Relaxed structures: La(111) on SrHfO3(001) (orthorhombic perovskite structure)

The metal film is strained to fit the substrate, and the learned potential PET-MAD placed it. DFT then relaxed the substrate's upper half and the film's two nearest planes, with the rest of the film rigid.

The strained film alone (44 La atoms), relaxed in r2SCAN+rVV10:
44
Lattice="5.781 8.1393 0 -11.5621 8.1393 0 0 0 32.422" pbc="T T F"
La 0.134 0.864 18.288
La -2.46 3.823 18.275
La 1.182 4.59 18.29
La -5.135 6.816 18.289
La -1.41 7.544 18.301
La 2.244 8.224 18.281
La -7.721 9.735 18.266
La -4.049 10.455 18.305
La -0.392 11.227 18.289
La -6.677 13.469 18.253
La -3.012 14.193 18.283
La -8.288 11.857 21.05
La -0.441 2.972 21.066
La -6.73 5.198 21.069
La -3.05 5.93 21.095
La 0.625 6.687 21.084
La 4.314 7.405 21.101
La -9.361 8.158 21.073
La -5.674 8.896 21.081
La -1.993 9.635 21.1
La 1.687 10.407 21.056
La -4.63 12.6 21.068
La -2.004 1.433 24.12
La -4.632 4.392 24.12
La -0.953 5.132 24.12
La 2.726 5.872 24.12
La -7.26 7.352 24.12
La -3.581 8.092 24.12
La 0.098 8.832 24.12
La -9.887 10.312 24.12
La -6.209 11.052 24.12
La -2.53 11.792 24.12
La -5.157 14.752 24.12
La -0.428 2.913 27.14
La -6.734 5.132 27.14
La -3.055 5.872 27.14
La 0.624 6.612 27.14
La 4.302 7.352 27.14
La -9.362 8.092 27.14
La -5.683 8.832 27.14
La -2.004 9.572 27.14
La 1.675 10.312 27.14
La -8.311 11.792 27.14
La -4.632 12.532 27.14

The substrate's slab alone (24 Hf, 72 O and 24 Sr atoms), relaxed in r2SCAN+rVV10:
120
Lattice="5.781 8.1393 0 -11.5621 8.1393 0 0 0 32.422" pbc="T T F"
O -1.899 4.115 5.5
O -7.68 8.093 5.5
O -1.899 8.093 5.5
O 3.882 8.093 5.5
O -7.68 12.255 5.5
O -1.899 12.255 5.5
O 0.201 2.034 6.038
O -5.58 10.174 6.038
O 0.201 10.174 6.038
Sr -8.813 10.174 6.189
Sr -3.032 10.174 6.189
Sr 2.749 10.174 6.189
Sr -3.05 6.104 6.349
Sr 2.731 6.104 6.349
Sr -3.05 14.244 6.349
Hf -0.242 4.021 6.476
O -5.636 6.104 6.472
O 0.145 6.104 6.472
Hf -6.023 8.187 6.476
Hf -0.241 8.187 6.476
Hf 5.54 8.187 6.476
Hf -6.023 12.161 6.476
Hf -0.242 12.161 6.476
O -5.636 14.243 6.472
O -4.126 3.899 7.608
O 1.655 3.899 7.608
O -9.907 8.309 7.608
O -4.126 8.309 7.608
O 1.655 8.309 7.608
O -4.126 12.039 7.608
O -1.138 3.819 8.194
O -6.919 8.389 8.194
O -1.138 8.389 8.194
O 4.643 8.389 8.194
O -6.919 11.959 8.194
O -1.138 11.959 8.194
O -8.516 6.104 8.876
O -2.735 6.104 8.876
O 3.046 6.104 8.876
Sr 0.161 2.034 9.342
Hf -2.946 4.086 9.261
Hf 2.835 4.086 9.261
Sr -5.932 6.104 9.323
Sr -0.151 6.104 9.323
Hf -8.727 8.123 9.261
Hf -2.946 8.123 9.261
Hf 2.835 8.123 9.261
Sr -5.62 10.174 9.342
Sr 0.161 10.174 9.342
Hf -2.946 12.225 9.261
Sr -5.932 14.243 9.323
O -8.773 10.174 9.633
O -2.991 10.174 9.633
O 2.79 10.174 9.633
O -4.524 4.371 10.546
O 1.257 4.371 10.546
O -10.305 7.838 10.546
O -4.524 7.838 10.546
O 1.257 7.838 10.546
O -4.524 12.51 10.546
O -1.643 4.354 10.942
O -7.424 7.855 10.942
O -1.643 7.855 10.942
O 4.138 7.855 10.942
O -7.424 12.493 10.942
O -1.643 12.493 10.942
O -0.089 2.035 11.835
O -5.87 10.174 11.835
O -0.089 10.174 11.835
Sr -2.727 2.035 12.122
Sr -3.042 6.104 12.148
Sr 2.739 6.104 12.148
Sr -8.508 10.174 12.122
Sr -2.727 10.174 12.122
Sr -3.042 14.244 12.148
Hf -0.052 4.083 12.213
Hf -5.833 8.126 12.213
Hf -0.052 8.126 12.213
Hf 5.729 8.126 12.213
Hf -5.833 12.222 12.213
Hf -0.052 12.222 12.213
O -5.627 6.104 12.589
O 0.154 6.104 12.589
O -5.627 14.244 12.589
O -4.02 3.824 13.274
O 1.761 3.824 13.274
O -9.801 8.386 13.274
O -4.02 8.386 13.274
O 1.761 8.386 13.274
O -4.02 11.963 13.274
O -1.222 3.896 13.871
O -7.003 8.313 13.871
O -1.222 8.313 13.871
O 4.559 8.313 13.871
O -7.003 12.035 13.871
O -1.222 12.035 13.871
Hf -3.125 4.021 14.993
Hf 2.656 4.021 14.993
O -8.52 6.104 14.992
O -2.739 6.104 14.992
O 3.042 6.104 14.992
Hf -8.906 8.188 14.992
Hf -3.125 8.188 14.992
Hf 2.656 8.188 14.992
Hf -3.125 12.161 14.993
Sr -5.933 6.104 15.121
Sr -0.152 6.104 15.121
Sr -5.933 14.244 15.121
Sr -0.137 2.035 15.298
Sr -5.918 10.174 15.298
Sr -0.137 10.174 15.298
O -2.686 2.035 15.433
O -8.467 10.174 15.433
O -2.686 10.174 15.433
O -4.78 4.117 15.972
O 1.001 4.117 15.972
O -10.561 8.092 15.972
O -4.78 8.092 15.972
O 1.001 8.092 15.972
O -4.78 12.256 15.972

The strained film alone (44 La atoms), relaxed in r2SCAN+rVV10:
44
Lattice="5.781 8.1393 0 -11.5621 8.1393 0 0 0 32.422" pbc="T T F"
La -1.758 1.539 18.25
La -4.386 4.499 18.251
La -0.707 5.239 18.25
La 2.972 5.979 18.25
La -7.014 7.459 18.251
La -3.335 8.198 18.251
La 0.344 8.938 18.251
La -9.641 10.418 18.251
La -5.962 11.158 18.251
La -2.284 11.898 18.25
La -4.911 14.858 18.251
La -0.21 3.069 21.063
La -6.517 5.288 21.063
La -2.838 6.028 21.063
La 0.841 6.768 21.063
La 4.52 7.508 21.063
La -9.145 8.248 21.063
La -5.466 8.988 21.063
La -1.787 9.728 21.063
La 1.892 10.468 21.063
La -8.093 11.948 21.063
La -4.415 12.688 21.063
La 0.647 1.255 24.105
La -1.981 4.215 24.105
La 1.698 4.955 24.105
La -8.287 6.434 24.105
La -4.609 7.174 24.105
La -0.93 7.914 24.105
La 2.749 8.654 24.105
La -7.236 10.134 24.105
La -3.558 10.874 24.105
La 0.121 11.614 24.105
La -6.185 13.834 24.105
La -1.455 1.995 27.125
La -4.083 4.955 27.125
La -0.404 5.694 27.125
La 3.275 6.434 27.125
La -6.711 7.914 27.125
La -3.032 8.654 27.125
La 0.647 9.394 27.125
La -9.339 10.874 27.125
La -5.66 11.614 27.125
La -1.981 12.354 27.125
La -4.609 15.314 27.125
